Relaxed structures: Re(0001) on HfN(001) (rock salt structure)

The metal film is strained to fit the substrate, and the learned potential PET-MAD placed it. DFT then relaxed the substrate's upper half and the film's two nearest planes, with the rest of the film rigid.

The interface (40 Hf, 40 N and 60 Re atoms), relaxed in r2SCAN+rVV10:
140
Lattice="3.1926 9.5779 0 -9.5779 3.1926 0 0 0 27.2347" pbc="T T F"
N -4.789 1.596 5.5
N -1.596 1.596 5.5
N -7.981 4.788 5.5
N -4.789 4.788 5.5
N -1.596 4.788 5.5
N 1.596 4.788 5.5
N -4.789 7.981 5.5
N -1.596 7.981 5.5
N 1.596 7.981 5.5
N -4.789 11.174 5.5
Hf 0 0 5.663
Hf -6.385 3.192 5.663
Hf -3.192 3.192 5.663
Hf 0 3.192 5.663
Hf -6.385 6.385 5.663
Hf -3.192 6.385 5.663
Hf 0 6.385 5.663
Hf -6.385 9.578 5.663
Hf -3.193 9.578 5.663
Hf 0 9.578 5.663
N 0 0 7.816
Hf -4.789 1.596 7.816
Hf -1.596 1.596 7.816
N -6.385 3.193 7.816
N -3.193 3.193 7.816
N 0 3.193 7.816
Hf -7.982 4.789 7.816
Hf -4.789 4.789 7.816
Hf -1.596 4.789 7.816
Hf 1.596 4.789 7.816
N -6.385 6.385 7.816
N -3.193 6.385 7.816
N 0 6.385 7.816
Hf -4.789 7.981 7.816
Hf -1.596 7.981 7.816
Hf 1.596 7.981 7.816
N -6.385 9.578 7.816
N -3.193 9.578 7.816
N 0 9.578 7.816
Hf -4.789 11.174 7.816
N -4.787 1.602 10.149
Hf -6.386 3.192 10.078
Hf -3.19 3.192 10.078
Hf 0.002 3.192 10.087
Hf -6.385 6.385 10.086
Hf -3.187 6.384 10.077
Hf 0.007 6.384 10.075
N -1.592 7.973 10.142
N 1.601 7.979 10.136
Hf -6.378 9.579 10.075
Hf -3.186 9.576 10.078
Hf 0.004 9.571 10.086
Hf 3.192 9.574 10.085
N -4.786 11.18 10.142
N -1.598 1.6 10.159
N -7.982 4.792 10.166
N -4.786 4.789 10.171
N -1.596 4.783 10.166
N -7.974 7.974 10.154
N -4.779 7.97 10.151
N -0.004 0.012 12.2
N -6.366 3.213 12.241
N 0.004 6.358 12.168
N -6.338 9.551 12.161
N -3.168 9.574 12.18
N -0.007 9.592 12.184
N -3.173 3.205 12.316
N 0.005 3.198 12.333
N -6.401 6.378 12.321
N -3.223 6.359 12.262
Hf -7.992 4.791 12.539
Hf -4.8 4.792 12.525
Hf -1.592 4.8 12.534
Hf -7.94 7.992 12.546
Hf -1.672 11.171 12.549
Hf -1.626 1.597 12.554
Hf -4.693 7.986 12.559
Hf -1.496 7.972 12.617
Hf 1.601 7.963 12.641
Hf -4.872 11.168 12.589
Re 0.038 3.233 14.787
Re -2.835 3.395 14.837
Re -6.659 6.263 14.784
Re -3.838 6.062 14.918
Re -5.596 3.61 14.988
Re -8.309 3.843 15.109
Re 1.515 5.676 15.124
Re -1.137 5.841 15.076
Re 0.229 8.159 15.132
Re -2.571 8.417 15.113
Re -5.361 8.646 15.116
Re -1.043 10.616 15.129
Re -3.807 10.885 15.118
Re -6.568 11.134 15.142
Re -1.479 0.832 15.15
Re -1.292 4.158 17.039
Re -4.052 4.398 17.025
Re -8.091 7.121 17.038
Re -0.012 1.706 17.121
Re -2.781 1.915 17.132
Re -6.817 4.658 17.072
Re -2.581 6.717 17.138
Re -5.328 6.904 17.061
Re -5.546 2.097 17.163
Re 0.19 6.533 17.21
Re 1.7 8.881 17.228
Re -1.081 9.083 17.221
Re -3.853 9.287 17.204
Re -6.614 9.504 17.21
Re -5.112 11.868 17.207
Re -1.464 0.915 19.404
Re 0.026 3.256 19.404
Re -2.741 3.469 19.404
Re -5.508 3.682 19.404
Re -8.275 3.894 19.404
Re 1.516 5.597 19.404
Re -1.251 5.81 19.404
Re -4.018 6.023 19.404
Re -6.785 6.236 19.404
Re 0.239 8.151 19.404
Re -2.528 8.364 19.404
Re -5.295 8.577 19.404
Re -1.038 10.705 19.404
Re -3.805 10.918 19.404
Re -6.572 11.131 19.404
Re -0.045 1.624 21.629
Re -2.812 1.837 21.629
Re -5.579 2.05 21.629
Re -1.322 4.178 21.629
Re -4.089 4.391 21.629
Re -6.856 4.604 21.629
Re 0.168 6.52 21.629
Re -2.599 6.732 21.629
Re -5.366 6.945 21.629
Re -8.133 7.158 21.629
Re 1.658 8.861 21.629
Re -1.109 9.074 21.629
Re -3.876 9.286 21.629
Re -6.643 9.499 21.629
Re -5.153 11.84 21.629

The substrate's slab alone (40 Hf and 40 N atoms), relaxed in r2SCAN+rVV10:
80
Lattice="3.1926 9.5779 0 -9.5779 3.1926 0 0 0 27.2347" pbc="T T F"
N -4.789 1.596 5.5
N -1.596 1.596 5.5
N -7.981 4.788 5.5
N -4.789 4.788 5.5
N -1.596 4.788 5.5
N 1.596 4.788 5.5
N -4.789 7.981 5.5
N -1.596 7.981 5.5
N 1.596 7.981 5.5
N -4.789 11.174 5.5
Hf 0 0 5.663
Hf -6.385 3.192 5.663
Hf -3.192 3.192 5.663
Hf 0 3.192 5.663
Hf -6.385 6.385 5.663
Hf -3.192 6.385 5.663
Hf 0 6.385 5.663
Hf -6.385 9.578 5.663
Hf -3.193 9.578 5.663
Hf 0 9.578 5.663
N 0 0 7.816
Hf -4.789 1.596 7.816
Hf -1.596 1.596 7.816
N -6.385 3.193 7.816
N -3.193 3.193 7.816
N 0 3.193 7.816
Hf -7.982 4.789 7.816
Hf -4.789 4.789 7.816
Hf -1.596 4.789 7.816
Hf 1.596 4.789 7.816
N -6.385 6.385 7.816
N -3.193 6.385 7.816
N 0 6.385 7.816
Hf -4.789 7.981 7.816
Hf -1.596 7.981 7.816
Hf 1.596 7.981 7.816
N -6.385 9.578 7.816
N -3.193 9.578 7.816
N 0 9.578 7.816
Hf -4.789 11.174 7.816
Hf 0 0 10.061
N -4.789 1.596 10.098
N -1.596 1.596 10.098
Hf -6.385 3.192 10.061
Hf -3.193 3.192 10.061
Hf 0 3.192 10.061
N -7.982 4.789 10.098
N -4.789 4.789 10.098
N -1.596 4.789 10.098
N 1.596 4.789 10.098
Hf -6.385 6.385 10.061
Hf -3.193 6.385 10.061
Hf 0 6.385 10.061
N -4.789 7.981 10.098
N -1.596 7.981 10.098
N 1.596 7.981 10.098
Hf -6.385 9.578 10.061
Hf -3.193 9.578 10.061
Hf 0 9.578 10.061
N -4.789 11.174 10.098
Hf -4.789 1.596 12.236
Hf -1.596 1.596 12.236
Hf -7.981 4.789 12.236
Hf -4.789 4.789 12.236
Hf -1.596 4.789 12.236
Hf 1.597 4.789 12.236
Hf -4.789 7.981 12.236
Hf -1.596 7.981 12.236
Hf 1.597 7.981 12.236
Hf -4.789 11.174 12.236
N 0 0 12.389
N -6.385 3.192 12.389
N -3.192 3.192 12.389
N 0 3.192 12.389
N -6.385 6.385 12.389
N -3.192 6.385 12.389
N 0 6.385 12.389
N -6.385 9.578 12.389
N -3.192 9.578 12.389
N 0 9.578 12.389

The strained film alone (60 Re atoms), relaxed in r2SCAN+rVV10:
60
Lattice="3.1926 9.5779 0 -9.5779 3.1926 0 0 0 27.2347" pbc="T T F"
Re -1.394 0.934 14.816
Re 0.096 3.275 14.816
Re -2.671 3.488 14.816
Re -5.438 3.701 14.816
Re -8.205 3.914 14.816
Re 1.585 5.616 14.816
Re -1.182 5.829 14.816
Re -3.949 6.042 14.816
Re -6.715 6.255 14.816
Re 0.308 8.171 14.816
Re -2.459 8.383 14.816
Re -5.226 8.596 14.816
Re -0.969 10.725 14.816
Re -3.736 10.937 14.816
Re -6.503 11.15 14.816
Re 0.026 1.646 16.876
Re -2.741 1.859 16.876
Re -5.508 2.072 16.876
Re -1.251 4.2 16.876
Re -4.018 4.413 16.876
Re -6.785 4.626 16.876
Re 0.239 6.541 16.876
Re -2.528 6.754 16.876
Re -5.295 6.967 16.876
Re -8.062 7.18 16.876
Re 1.729 8.882 16.876
Re -1.038 9.095 16.876
Re -3.805 9.308 16.876
Re -6.572 9.521 16.876
Re -5.082 11.862 16.876
Re -1.437 0.915 19.139
Re 0.053 3.256 19.139
Re -2.714 3.469 19.139
Re -5.481 3.682 19.139
Re -8.248 3.895 19.139
Re 1.543 5.597 19.139
Re -1.224 5.81 19.139
Re -3.991 6.023 19.139
Re -6.758 6.236 19.139
Re 0.266 8.151 19.139
Re -2.501 8.364 19.139
Re -5.268 8.577 19.139
Re -1.011 10.706 19.139
Re -3.778 10.918 19.139
Re -6.545 11.131 19.139
Re -0.018 1.624 21.364
Re -2.785 1.837 21.364
Re -5.552 2.05 21.364
Re -1.295 4.178 21.364
Re -4.062 4.391 21.364
Re -6.829 4.604 21.364
Re 0.195 6.52 21.364
Re -2.572 6.733 21.364
Re -5.339 6.945 21.364
Re -8.106 7.158 21.364
Re 1.685 8.861 21.364
Re -1.082 9.074 21.364
Re -3.849 9.287 21.364
Re -6.616 9.499 21.364
Re -5.126 11.841 21.364
